Relaxed structures from a DFT study of O at the Σ5 (001) twist grain boundary in bcc Mo

They can include metastable forms and reference structures, such as a clean host or a free molecule. Learned potentials proposed many of the starting structures, and made any amorphous part.

A slab (163 Mo and 1 O atoms), relaxed in r2SCAN with the first 32 atoms held:
164
Lattice="9.9636 0 0 0 9.9636 0 0 0 38.3" pbc="T T F"
Mo 6.091 0.108 15.738
Mo 8.925 0.887 15.743
Mo 5.013 2.987 15.703
Mo 1.109 5.09 15.738
Mo 3.943 5.869 15.743
Mo 0.031 7.969 15.703
Mo 1.841 2.189 15.95
Mo 8.189 3.787 15.952
Mo 6.823 7.171 15.95
Mo 3.207 8.769 15.952
Mo 3.747 1.057 17.239
Mo 6.282 4.921 17.241
Mo 8.729 6.039 17.239
Mo 1.3 9.903 17.241
Mo 6.525 2.136 17.725
Mo 3.495 3.86 17.706
Mo 1.543 7.118 17.725
Mo 8.477 8.842 17.706
Mo 9.441 1.721 18.032
Mo 0.591 4.265 18.031
Mo 4.458 6.703 18.032
Mo 5.572 9.247 18.031
Mo 1.653 2.368 19.405
Mo 8.374 3.621 19.4
Mo 6.635 7.35 19.405
Mo 3.392 8.603 19.4
Mo 7.506 0.505 19.589
Mo 4.61 1.551 19.585
Mo 5.417 4.436 19.588
Mo 2.524 5.487 19.589
Mo 9.592 6.533 19.585
Mo 0.435 9.418 19.588
Mo 8.78 1.109 6.5
Mo 2.246 1.884 6.504
Mo 4.793 3.099 6.502
Mo 8.227 3.88 6.504
Mo 0.807 5.09 6.5
Mo 4.243 5.868 6.5
Mo 6.787 7.078 6.504
Mo 0.256 7.859 6.501
Mo 2.804 9.074 6.504
Mo 6.233 9.85 6.5
Mo 1.017 0.007 7.944
Mo 4.032 0.987 7.944
Mo 6.994 1.999 7.941
Mo 0.048 2.98 7.94
Mo 3.009 3.99 7.943
Mo 6.025 4.974 7.945
Mo 8.988 5.984 7.945
Mo 2.041 6.968 7.942
Mo 5.002 7.979 7.94
Mo 8.02 8.959 7.941
Mo 6.014 0.001 9.538
Mo 8.999 0.994 9.538
Mo 2.029 1.992 9.55
Mo 5.012 2.988 9.534
Mo 8.007 3.983 9.549
Mo 1.026 4.986 9.538
Mo 4.024 5.973 9.538
Mo 7.006 6.976 9.549
Mo 0.038 7.971 9.534
Mo 3.021 8.967 9.55
Mo 4.015 0.996 11.11
Mo 7.005 1.994 11.098
Mo 0.035 2.988 11.098
Mo 3.024 3.982 11.099
Mo 6.018 4.98 11.109
Mo 8.996 5.979 11.109
Mo 2.026 6.977 11.099
Mo 5.015 7.97 11.098
Mo 8.008 8.964 11.098
Mo 1.034 9.962 11.11
Mo 6.013 0.007 12.674
Mo 9 0.988 12.675
Mo 2.018 1.996 12.721
Mo 5.014 2.99 12.665
Mo 8.016 3.981 12.721
Mo 1.026 4.992 12.673
Mo 4.023 5.967 12.674
Mo 6.997 6.978 12.72
Mo 0.035 7.969 12.665
Mo 3.032 8.962 12.721
Mo 7.007 2.013 14.229
Mo 0.034 2.988 14.222
Mo 3.026 3.965 14.229
Mo 2.024 6.994 14.229
Mo 5.016 7.972 14.222
Mo 8.007 8.947 14.229
Mo 1.073 0.007 14.261
Mo 3.977 0.988 14.26
Mo 6.051 4.99 14.26
Mo 8.961 5.968 14.259
Mo 7.505 5.486 21.05
Mo 2.522 0.505 21.052
Mo 9.501 1.538 21.055
Mo 6.527 2.494 21.064
Mo 3.5 3.496 21.064
Mo 0.529 4.456 21.054
Mo 4.518 6.518 21.053
Mo 1.545 7.477 21.064
Mo 8.481 8.479 21.063
Mo 5.509 9.437 21.053
Mo 1.528 2.489 22.625
Mo 8.5 3.503 22.622
Mo 6.51 7.471 22.618
Mo 3.517 8.486 22.623
Mo 7.504 0.506 22.659
Mo 4.516 1.504 22.658
Mo 5.508 4.491 22.659
Mo 2.521 5.487 22.657
Mo 9.499 6.484 22.659
Mo 0.528 9.475 22.658
Mo 2.52 0.505 24.198
Mo 9.496 1.508 24.197
Mo 6.511 2.5 24.192
Mo 3.517 3.493 24.203
Mo 0.53 4.492 24.197
Mo 7.503 5.488 24.196
Mo 4.516 6.49 24.196
Mo 1.53 7.482 24.191
Mo 8.498 8.475 24.202
Mo 5.512 9.473 24.195
Mo 7.5 0.509 25.807
Mo 4.524 1.508 25.801
Mo 1.528 2.5 25.801
Mo 8.494 3.492 25.794
Mo 5.513 4.493 25.805
Mo 2.518 5.494 25.803
Mo 9.501 6.49 25.806
Mo 6.509 7.481 25.773
Mo 3.517 8.475 25.799
Mo 0.531 9.471 25.801
Mo 2.526 0.496 27.349
Mo 9.484 1.499 27.347
Mo 6.508 2.501 27.314
Mo 3.532 3.503 27.35
Mo 0.524 4.508 27.347
Mo 7.513 5.488 27.343
Mo 4.513 6.476 27.341
Mo 1.527 7.483 27.313
Mo 8.503 8.489 27.343
Mo 5.501 9.478 27.34
Mo 1.525 2.5 28.904
Mo 6.508 7.482 28.899
Mo 7.485 0.527 28.987
Mo 4.53 1.53 28.975
Mo 8.486 3.474 28.974
Mo 5.53 4.476 28.988
Mo 2.498 5.506 28.976
Mo 9.515 6.506 28.989
Mo 3.502 8.462 28.987
Mo 0.554 9.46 28.976
Mo 6.509 2.503 30.335
Mo 1.528 7.485 30.335
Mo 2.63 0.686 30.39
Mo 9.675 1.402 30.391
Mo 3.338 3.602 30.393
Mo 0.419 4.32 30.389
Mo 7.567 5.629 30.429
Mo 4.655 6.43 30.428
Mo 8.359 8.539 30.43
Mo 5.448 9.34 30.428
O 1.526 2.503 31.11
Mo 6.507 7.486 31.801

A slab (164 Mo and 1 O atoms), relaxed in r2SCAN with the first 32 atoms held:
165
Lattice="9.9636 0 0 0 9.9636 0 0 0 38.3" pbc="T T F"
Mo 6.091 0.108 15.738
Mo 8.925 0.887 15.743
Mo 5.013 2.987 15.703
Mo 1.109 5.09 15.738
Mo 3.943 5.869 15.743
Mo 0.031 7.969 15.703
Mo 1.841 2.189 15.95
Mo 8.189 3.787 15.952
Mo 6.823 7.171 15.95
Mo 3.207 8.769 15.952
Mo 3.747 1.057 17.239
Mo 6.282 4.921 17.241
Mo 8.729 6.039 17.239
Mo 1.3 9.903 17.241
Mo 6.525 2.136 17.725
Mo 3.495 3.86 17.706
Mo 1.543 7.118 17.725
Mo 8.477 8.842 17.706
Mo 9.441 1.721 18.032
Mo 0.591 4.265 18.031
Mo 4.458 6.703 18.032
Mo 5.572 9.247 18.031
Mo 1.653 2.368 19.405
Mo 8.374 3.621 19.4
Mo 6.635 7.35 19.405
Mo 3.392 8.603 19.4
Mo 7.506 0.505 19.589
Mo 4.61 1.551 19.585
Mo 5.417 4.436 19.588
Mo 2.524 5.487 19.589
Mo 9.592 6.533 19.585
Mo 0.435 9.418 19.588
Mo 8.78 1.109 6.5
Mo 2.246 1.884 6.504
Mo 4.793 3.099 6.501
Mo 8.227 3.88 6.504
Mo 0.806 5.091 6.5
Mo 4.243 5.868 6.5
Mo 6.786 7.078 6.504
Mo 0.256 7.859 6.501
Mo 2.804 9.074 6.504
Mo 6.233 9.849 6.5
Mo 1.017 0.008 7.944
Mo 4.032 0.987 7.944
Mo 6.993 1.999 7.941
Mo 0.048 2.98 7.939
Mo 3.008 3.991 7.942
Mo 6.025 4.974 7.945
Mo 8.988 5.984 7.945
Mo 2.041 6.968 7.942
Mo 5.001 7.979 7.939
Mo 8.02 8.959 7.941
Mo 6.014 0.001 9.538
Mo 8.999 0.994 9.538
Mo 2.029 1.992 9.55
Mo 5.012 2.988 9.534
Mo 8.007 3.983 9.549
Mo 1.026 4.986 9.537
Mo 4.024 5.973 9.538
Mo 7.006 6.976 9.549
Mo 0.038 7.971 9.534
Mo 3.021 8.967 9.55
Mo 4.015 0.996 11.11
Mo 7.005 1.994 11.098
Mo 0.035 2.988 11.098
Mo 3.024 3.982 11.099
Mo 6.018 4.98 11.108
Mo 8.996 5.979 11.108
Mo 2.025 6.977 11.099
Mo 5.015 7.97 11.098
Mo 8.008 8.964 11.098
Mo 1.034 9.962 11.11
Mo 6.013 0.007 12.674
Mo 9 0.988 12.675
Mo 2.018 1.996 12.721
Mo 5.014 2.99 12.665
Mo 8.016 3.981 12.72
Mo 1.026 4.992 12.673
Mo 4.023 5.967 12.673
Mo 6.997 6.978 12.721
Mo 0.035 7.969 12.665
Mo 3.032 8.962 12.721
Mo 7.006 2.013 14.229
Mo 0.034 2.988 14.222
Mo 3.026 3.965 14.229
Mo 2.024 6.994 14.229
Mo 5.016 7.972 14.222
Mo 8.007 8.947 14.229
Mo 1.073 0.007 14.261
Mo 3.976 0.988 14.26
Mo 6.051 4.991 14.26
Mo 8.961 5.968 14.259
Mo 2.523 0.504 21.051
Mo 9.501 1.538 21.054
Mo 6.527 2.494 21.066
Mo 3.5 3.495 21.065
Mo 0.528 4.455 21.054
Mo 7.505 5.485 21.052
Mo 4.518 6.517 21.053
Mo 1.545 7.474 21.066
Mo 8.482 8.478 21.063
Mo 5.51 9.434 21.053
Mo 1.526 2.487 22.621
Mo 8.499 3.503 22.625
Mo 6.511 7.469 22.62
Mo 3.517 8.484 22.62
Mo 7.503 0.505 22.657
Mo 4.518 1.505 22.654
Mo 5.51 4.491 22.659
Mo 2.521 5.484 22.66
Mo 9.498 6.482 22.66
Mo 0.526 9.47 22.655
Mo 2.521 0.502 24.194
Mo 9.497 1.507 24.197
Mo 6.512 2.498 24.199
Mo 3.518 3.49 24.204
Mo 0.531 4.489 24.198
Mo 7.504 5.484 24.206
Mo 4.514 6.485 24.196
Mo 1.528 7.478 24.195
Mo 8.5 8.473 24.2
Mo 5.514 9.469 24.195
Mo 7.5 0.509 25.8
Mo 4.518 1.509 25.794
Mo 1.526 2.497 25.785
Mo 8.494 3.494 25.802
Mo 5.512 4.492 25.808
Mo 2.517 5.489 25.813
Mo 9.502 6.482 25.809
Mo 6.509 7.483 25.774
Mo 3.515 8.475 25.795
Mo 0.528 9.462 25.798
Mo 2.533 0.493 27.335
Mo 9.494 1.494 27.337
Mo 6.5 2.494 27.329
Mo 3.524 3.491 27.346
Mo 0.542 4.507 27.35
Mo 4.503 6.484 27.336
Mo 1.533 7.476 27.31
Mo 8.504 8.478 27.334
Mo 5.509 9.48 27.332
Mo 7.497 5.485 27.375
Mo 1.528 2.496 28.907
Mo 8.503 3.473 28.931
Mo 6.487 7.512 28.891
Mo 7.487 0.532 28.972
Mo 4.511 1.518 28.976
Mo 5.524 4.497 28.981
Mo 2.482 5.489 29.015
Mo 9.494 6.517 28.989
Mo 3.505 8.445 28.986
Mo 0.551 9.459 28.979
Mo 1.513 7.444 30.335
Mo 2.555 0.597 30.419
Mo 9.663 1.397 30.403
Mo 6.612 2.568 30.368
Mo 3.407 3.464 30.429
Mo 4.642 6.508 30.411
Mo 8.358 8.499 30.416
Mo 5.503 9.411 30.396
Mo 0.483 4.273 30.477
Mo 7.518 5.612 30.532
O 8.24 3.831 31.085
Mo 1.606 2.427 31.817
Mo 6.51 7.51 31.809

A slab (164 Mo and 1 O atoms), relaxed in r2SCAN with the first 32 atoms held:
165
Lattice="9.9636 0 0 0 9.9636 0 0 0 38.3" pbc="T T F"
Mo 6.091 0.108 15.738
Mo 8.925 0.887 15.743
Mo 5.013 2.987 15.703
Mo 1.109 5.09 15.738
Mo 3.943 5.869 15.743
Mo 0.031 7.969 15.703
Mo 1.841 2.189 15.95
Mo 8.189 3.787 15.952
Mo 6.823 7.171 15.95
Mo 3.207 8.769 15.952
Mo 3.747 1.057 17.239
Mo 6.282 4.921 17.241
Mo 8.729 6.039 17.239
Mo 1.3 9.903 17.241
Mo 6.525 2.136 17.725
Mo 3.495 3.86 17.706
Mo 1.543 7.118 17.725
Mo 8.477 8.842 17.706
Mo 9.441 1.721 18.032
Mo 0.591 4.265 18.031
Mo 4.458 6.703 18.032
Mo 5.572 9.247 18.031
Mo 1.653 2.368 19.405
Mo 8.374 3.621 19.4
Mo 6.635 7.35 19.405
Mo 3.392 8.603 19.4
Mo 7.506 0.505 19.589
Mo 4.61 1.551 19.585
Mo 5.417 4.436 19.588
Mo 2.524 5.487 19.589
Mo 9.592 6.533 19.585
Mo 0.435 9.418 19.588
O 4.004 0.994 5.802
Mo 8.977 0.97 6.543
Mo 2.187 2.108 6.506
Mo 5.073 2.816 6.509
Mo 7.853 4.095 6.526
Mo 0.903 4.794 6.508
Mo 4.029 5.981 6.545
Mo 7.064 7.161 6.525
Mo 0.238 7.873 6.508
Mo 2.911 9.153 6.503
Mo 5.816 9.901 6.506
Mo 0.986 0.016 7.92
Mo 7.031 1.983 7.912
Mo 0.006 2.969 7.911
Mo 3.031 4.026 7.919
Mo 5.993 5.002 7.916
Mo 8.993 5.981 7.902
Mo 2.042 6.964 7.917
Mo 4.998 7.947 7.913
Mo 8.01 8.985 7.918
Mo 4.007 1.001 8.019
Mo 2.009 2.017 9.549
Mo 5.027 3.002 9.536
Mo 1.012 4.984 9.534
Mo 0.032 7.966 9.532
Mo 2.998 8.963 9.549
Mo 6.01 9.955 9.539
Mo 8.992 0.997 9.573
Mo 7.993 3.996 9.551
Mo 4.017 5.979 9.573
Mo 7.011 6.984 9.553
Mo 1.026 0.004 11.098
Mo 4.008 1.002 11.108
Mo 7.003 1.996 11.088
Mo 0.021 2.991 11.088
Mo 3.022 3.989 11.088
Mo 6.012 4.991 11.099
Mo 8.992 5.982 11.101
Mo 2.021 6.974 11.088
Mo 5.006 7.972 11.088
Mo 8.008 8.967 11.089
Mo 6.006 0.013 12.67
Mo 8.998 0.989 12.686
Mo 2.011 1.999 12.718
Mo 5.01 2.993 12.662
Mo 8.012 3.984 12.719
Mo 1.024 4.995 12.668
Mo 4.017 5.971 12.686
Mo 6.994 6.981 12.719
Mo 0.029 7.974 12.661
Mo 3.03 8.965 12.718
Mo 7.002 2.013 14.225
Mo 0.032 2.992 14.22
Mo 3.024 3.965 14.225
Mo 2.022 6.995 14.227
Mo 5.014 7.975 14.217
Mo 8.005 8.947 14.227
Mo 1.07 0.009 14.255
Mo 3.974 0.988 14.26
Mo 6.051 4.993 14.257
Mo 8.958 5.971 14.255
Mo 2.523 0.503 21.051
Mo 9.501 1.536 21.054
Mo 6.527 2.493 21.066
Mo 3.5 3.495 21.064
Mo 0.528 4.454 21.054
Mo 7.505 5.485 21.051
Mo 4.519 6.518 21.054
Mo 1.545 7.475 21.066
Mo 8.481 8.477 21.064
Mo 5.51 9.436 21.054
Mo 1.528 2.487 22.621
Mo 8.5 3.502 22.622
Mo 6.51 7.468 22.621
Mo 3.518 8.483 22.622
Mo 7.504 0.503 22.658
Mo 4.518 1.5 22.659
Mo 5.509 4.489 22.658
Mo 2.522 5.485 22.658
Mo 9.5 6.482 22.659
Mo 0.527 9.47 22.658
Mo 2.522 0.501 24.197
Mo 9.497 1.504 24.197
Mo 6.512 2.496 24.196
Mo 3.518 3.489 24.203
Mo 0.532 4.488 24.196
Mo 7.503 5.482 24.197
Mo 4.515 6.486 24.197
Mo 1.53 7.478 24.196
Mo 8.5 8.471 24.203
Mo 5.513 9.47 24.196
Mo 7.502 0.505 25.804
Mo 4.523 1.5 25.803
Mo 1.529 2.494 25.782
Mo 8.498 3.49 25.796
Mo 5.512 4.486 25.803
Mo 2.521 5.487 25.804
Mo 9.505 6.482 25.803
Mo 6.511 7.476 25.782
Mo 3.516 8.472 25.796
Mo 0.53 9.468 25.803
Mo 2.522 0.492 27.345
Mo 9.488 1.499 27.342
Mo 6.51 2.495 27.318
Mo 3.53 3.49 27.345
Mo 0.531 4.498 27.341
Mo 7.504 5.474 27.345
Mo 4.506 6.481 27.342
Mo 1.528 7.476 27.318
Mo 8.512 8.472 27.345
Mo 5.513 9.48 27.341
Mo 1.527 2.493 28.899
Mo 6.509 7.475 28.899
Mo 7.485 0.511 28.982
Mo 4.526 1.519 28.984
Mo 8.493 3.472 28.983
Mo 5.532 4.478 28.982
Mo 2.503 5.493 28.982
Mo 9.508 6.5 28.984
Mo 3.512 8.454 28.983
Mo 0.55 9.46 28.982
Mo 6.511 2.496 30.324
Mo 1.529 7.478 30.324
Mo 2.536 0.633 30.423
Mo 9.628 1.484 30.422
Mo 3.389 3.505 30.424
Mo 0.516 4.358 30.42
Mo 7.518 5.614 30.422
Mo 4.646 6.466 30.422
Mo 8.371 8.487 30.424
Mo 5.498 9.34 30.42
Mo 1.527 2.497 31.807
Mo 6.508 7.479 31.807

A slab (164 Mo and 1 O atoms), relaxed in r2SCAN with the first 32 atoms held:
165
Lattice="9.9636 0 0 0 9.9636 0 0 0 38.3" pbc="T T F"
Mo 6.091 0.108 15.738
Mo 8.925 0.887 15.743
Mo 5.013 2.987 15.703
Mo 1.109 5.09 15.738
Mo 3.943 5.869 15.743
Mo 0.031 7.969 15.703
Mo 1.841 2.189 15.95
Mo 8.189 3.787 15.952
Mo 6.823 7.171 15.95
Mo 3.207 8.769 15.952
Mo 3.747 1.057 17.239
Mo 6.282 4.921 17.241
Mo 8.729 6.039 17.239
Mo 1.3 9.903 17.241
Mo 6.525 2.136 17.725
Mo 3.495 3.86 17.706
Mo 1.543 7.118 17.725
Mo 8.477 8.842 17.706
Mo 9.441 1.721 18.032
Mo 0.591 4.265 18.031
Mo 4.458 6.703 18.032
Mo 5.572 9.247 18.031
Mo 1.653 2.368 19.405
Mo 8.374 3.621 19.4
Mo 6.635 7.35 19.405
Mo 3.392 8.603 19.4
Mo 7.506 0.505 19.589
Mo 4.61 1.551 19.585
Mo 5.417 4.436 19.588
Mo 2.524 5.487 19.589
Mo 9.592 6.533 19.585
Mo 0.435 9.418 19.588
O 6.555 3.465 5.083
Mo 5.186 3.118 6.365
Mo 7.928 3.866 6.395
Mo 2.288 1.98 6.505
Mo 0.747 5.039 6.492
Mo 4.035 5.841 6.548
Mo 7.036 7.112 6.548
Mo 0.23 7.805 6.503
Mo 2.821 9.116 6.508
Mo 5.944 9.825 6.547
Mo 8.98 1.062 6.559
Mo 0.995 0.018 7.927
Mo 4.039 0.996 7.936
Mo 0.039 2.964 7.91
Mo 3.025 3.989 7.924
Mo 8.972 5.976 7.946
Mo 2.063 6.954 7.923
Mo 5.016 7.963 7.913
Mo 7.997 8.969 7.921
Mo 7.022 1.96 7.955
Mo 6.003 5.005 7.955
Mo 2.03 1.997 9.543
Mo 5.019 2.989 9.524
Mo 8.004 3.974 9.539
Mo 1.02 4.973 9.522
Mo 0.039 7.969 9.528
Mo 3.016 8.962 9.543
Mo 9.007 0.986 9.576
Mo 4.014 5.976 9.57
Mo 7.007 6.985 9.575
Mo 6.006 9.951 9.562
Mo 1.038 0.001 11.1
Mo 4.018 0.997 11.106
Mo 7.011 1.989 11.095
Mo 0.036 2.985 11.089
Mo 3.024 3.98 11.089
Mo 6.014 4.981 11.103
Mo 8.992 5.974 11.108
Mo 2.022 6.966 11.089
Mo 5.011 7.964 11.091
Mo 8.008 8.965 11.093
Mo 6.011 0.008 12.679
Mo 9.001 0.987 12.683
Mo 2.016 1.993 12.716
Mo 5.014 2.988 12.659
Mo 8.017 3.978 12.715
Mo 1.029 4.99 12.664
Mo 4.022 5.964 12.681
Mo 6.995 6.976 12.725
Mo 0.034 7.968 12.66
Mo 3.033 8.959 12.716
Mo 7.005 2.013 14.229
Mo 0.034 2.988 14.218
Mo 3.025 3.965 14.225
Mo 2.021 6.992 14.226
Mo 5.013 7.97 14.219
Mo 8.008 8.946 14.228
Mo 1.075 0.006 14.257
Mo 3.978 0.985 14.259
Mo 6.053 4.989 14.258
Mo 8.959 5.968 14.261
Mo 2.523 0.504 21.052
Mo 9.501 1.537 21.055
Mo 6.527 2.494 21.066
Mo 3.5 3.496 21.064
Mo 0.528 4.455 21.054
Mo 7.504 5.486 21.051
Mo 4.519 6.518 21.054
Mo 1.544 7.475 21.066
Mo 8.481 8.478 21.064
Mo 5.51 9.437 21.055
Mo 1.528 2.488 22.621
Mo 8.5 3.503 22.622
Mo 6.51 7.47 22.621
Mo 3.518 8.485 22.622
Mo 7.504 0.505 22.658
Mo 4.518 1.502 22.659
Mo 5.509 4.49 22.658
Mo 2.522 5.487 22.658
Mo 9.5 6.484 22.659
Mo 0.527 9.472 22.658
Mo 2.522 0.503 24.197
Mo 9.497 1.506 24.197
Mo 6.512 2.498 24.196
Mo 3.518 3.491 24.203
Mo 0.532 4.49 24.196
Mo 7.503 5.485 24.197
Mo 4.515 6.488 24.197
Mo 1.53 7.48 24.196
Mo 8.5 8.473 24.203
Mo 5.513 9.472 24.196
Mo 7.502 0.508 25.804
Mo 4.523 1.503 25.803
Mo 1.529 2.497 25.782
Mo 8.498 3.492 25.796
Mo 5.512 4.489 25.803
Mo 2.521 5.49 25.804
Mo 9.504 6.485 25.803
Mo 6.51 7.479 25.782
Mo 3.516 8.474 25.796
Mo 0.53 9.471 25.803
Mo 2.522 0.495 27.344
Mo 9.488 1.502 27.342
Mo 6.51 2.498 27.317
Mo 3.53 3.493 27.345
Mo 0.531 4.501 27.341
Mo 7.504 5.477 27.344
Mo 4.506 6.484 27.342
Mo 1.528 7.48 27.317
Mo 8.512 8.475 27.345
Mo 5.512 9.483 27.341
Mo 1.527 2.497 28.9
Mo 6.509 7.479 28.9
Mo 7.485 0.514 28.982
Mo 4.526 1.522 28.984
Mo 8.493 3.476 28.983
Mo 5.532 4.482 28.982
Mo 2.503 5.496 28.982
Mo 9.508 6.504 28.984
Mo 3.512 8.457 28.983
Mo 0.55 9.464 28.982
Mo 6.511 2.5 30.324
Mo 1.529 7.482 30.324
Mo 2.537 0.636 30.422
Mo 9.626 1.488 30.421
Mo 3.389 3.509 30.424
Mo 0.517 4.362 30.42
Mo 7.519 5.618 30.422
Mo 4.644 6.47 30.421
Mo 8.37 8.491 30.424
Mo 5.499 9.345 30.42
Mo 1.526 2.5 31.805
Mo 6.508 7.482 31.805

A slab (164 Mo and 1 O atoms), relaxed in r2SCAN with the first 32 atoms held:
165
Lattice="9.9636 0 0 0 9.9636 0 0 0 38.3" pbc="T T F"
Mo 6.091 0.108 15.738
Mo 8.925 0.887 15.743
Mo 5.013 2.987 15.703
Mo 1.109 5.09 15.738
Mo 3.943 5.869 15.743
Mo 0.031 7.969 15.703
Mo 1.841 2.189 15.95
Mo 8.189 3.787 15.952
Mo 6.823 7.171 15.95
Mo 3.207 8.769 15.952
Mo 3.747 1.057 17.239
Mo 6.282 4.921 17.241
Mo 8.729 6.039 17.239
Mo 1.3 9.903 17.241
Mo 6.525 2.136 17.725
Mo 3.495 3.86 17.706
Mo 1.543 7.118 17.725
Mo 8.477 8.842 17.706
Mo 9.441 1.721 18.032
Mo 0.591 4.265 18.031
Mo 4.458 6.703 18.032
Mo 5.572 9.247 18.031
Mo 1.653 2.368 19.405
Mo 8.374 3.621 19.4
Mo 6.635 7.35 19.405
Mo 3.392 8.603 19.4
Mo 7.506 0.505 19.589
Mo 4.61 1.551 19.585
Mo 5.417 4.436 19.588
Mo 2.524 5.487 19.589
Mo 9.592 6.533 19.585
Mo 0.435 9.418 19.588
O 5.092 8.119 5.853
Mo 6.039 0.027 6.473
Mo 8.827 0.788 6.482
Mo 2.131 2.164 6.515
Mo 5.012 2.743 6.501
Mo 8.062 4.25 6.485
Mo 0.94 4.803 6.506
Mo 4.076 6.162 6.521
Mo 6.86 6.833 6.503
Mo 0.192 8.2 6.494
Mo 3.008 8.799 6.508
Mo 1.041 0.032 7.934
Mo 4.014 0.999 7.946
Mo 7.013 1.985 7.925
Mo 0.033 2.982 7.904
Mo 3.029 4.001 7.916
Mo 6.006 4.968 7.93
Mo 9.012 5.994 7.927
Mo 2.014 6.981 7.933
Mo 8.012 8.95 7.942
Mo 5.021 7.987 8.018
Mo 6.022 0.012 9.542
Mo 9 0.998 9.537
Mo 5.016 2.987 9.536
Mo 8.005 3.982 9.527
Mo 1.028 4.983 9.533
Mo 4.01 5.964 9.548
Mo 0.045 7.976 9.537
Mo 2.02 2.006 9.562
Mo 7.018 6.955 9.555
Mo 3.011 8.974 9.558
Mo 1.029 0.008 11.104
Mo 4.014 0.998 11.11
Mo 7.009 1.996 11.096
Mo 0.028 2.99 11.086
Mo 3.023 3.98 11.089
Mo 6.017 4.976 11.103
Mo 9.002 5.981 11.105
Mo 2.025 6.979 11.097
Mo 5.016 7.966 11.102
Mo 8.01 8.963 11.093
Mo 6.011 0.009 12.674
Mo 9.002 0.984 12.673
Mo 2.015 1.999 12.724
Mo 5.014 2.987 12.666
Mo 8.015 3.98 12.713
Mo 1.028 4.989 12.671
Mo 4.021 5.969 12.676
Mo 6.998 6.975 12.722
Mo 0.034 7.972 12.666
Mo 3.032 8.961 12.724
Mo 7.005 2.012 14.229
Mo 0.032 2.99 14.219
Mo 3.025 3.965 14.229
Mo 2.024 6.995 14.23
Mo 5.016 7.971 14.226
Mo 8.007 8.947 14.227
Mo 1.069 0.007 14.26
Mo 3.978 0.987 14.26
Mo 6.055 4.99 14.257
Mo 8.96 5.968 14.258
Mo 2.522 0.504 21.052
Mo 9.501 1.536 21.054
Mo 6.526 2.494 21.066
Mo 3.499 3.496 21.064
Mo 0.528 4.455 21.055
Mo 7.504 5.486 21.051
Mo 4.519 6.518 21.055
Mo 1.545 7.475 21.066
Mo 8.481 8.478 21.064
Mo 5.51 9.437 21.054
Mo 1.528 2.488 22.621
Mo 8.499 3.503 22.622
Mo 6.51 7.47 22.621
Mo 3.518 8.484 22.622
Mo 7.503 0.505 22.658
Mo 4.517 1.502 22.659
Mo 5.509 4.49 22.658
Mo 2.522 5.486 22.658
Mo 9.499 6.484 22.659
Mo 0.527 9.472 22.658
Mo 2.521 0.503 24.197
Mo 9.496 1.506 24.197
Mo 6.511 2.498 24.196
Mo 3.518 3.491 24.203
Mo 0.531 4.49 24.197
Mo 7.503 5.484 24.197
Mo 4.514 6.488 24.197
Mo 1.529 7.479 24.196
Mo 8.499 8.473 24.203
Mo 5.513 9.471 24.196
Mo 7.502 0.508 25.804
Mo 4.522 1.503 25.803
Mo 1.528 2.497 25.782
Mo 8.497 3.492 25.796
Mo 5.511 4.488 25.803
Mo 2.52 5.49 25.804
Mo 9.504 6.484 25.803
Mo 6.51 7.479 25.782
Mo 3.515 8.474 25.796
Mo 0.529 9.47 25.803
Mo 2.521 0.495 27.345
Mo 9.487 1.502 27.342
Mo 6.509 2.498 27.318
Mo 3.529 3.493 27.345
Mo 0.53 4.501 27.342
Mo 7.503 5.477 27.345
Mo 4.505 6.484 27.342
Mo 1.527 7.479 27.318
Mo 8.511 8.475 27.345
Mo 5.512 9.483 27.341
Mo 1.526 2.496 28.9
Mo 6.508 7.478 28.9
Mo 7.484 0.514 28.982
Mo 4.525 1.522 28.984
Mo 8.492 3.475 28.983
Mo 5.531 4.481 28.982
Mo 2.502 5.496 28.982
Mo 9.506 6.504 28.984
Mo 3.51 8.457 28.983
Mo 0.549 9.463 28.982
Mo 6.509 2.5 30.324
Mo 1.528 7.481 30.324
Mo 2.535 0.635 30.422
Mo 9.626 1.488 30.421
Mo 3.388 3.509 30.424
Mo 0.515 4.362 30.42
Mo 7.517 5.617 30.422
Mo 4.644 6.47 30.421
Mo 8.37 8.491 30.424
Mo 5.497 9.344 30.42
Mo 1.526 2.5 31.806
Mo 6.507 7.482 31.806
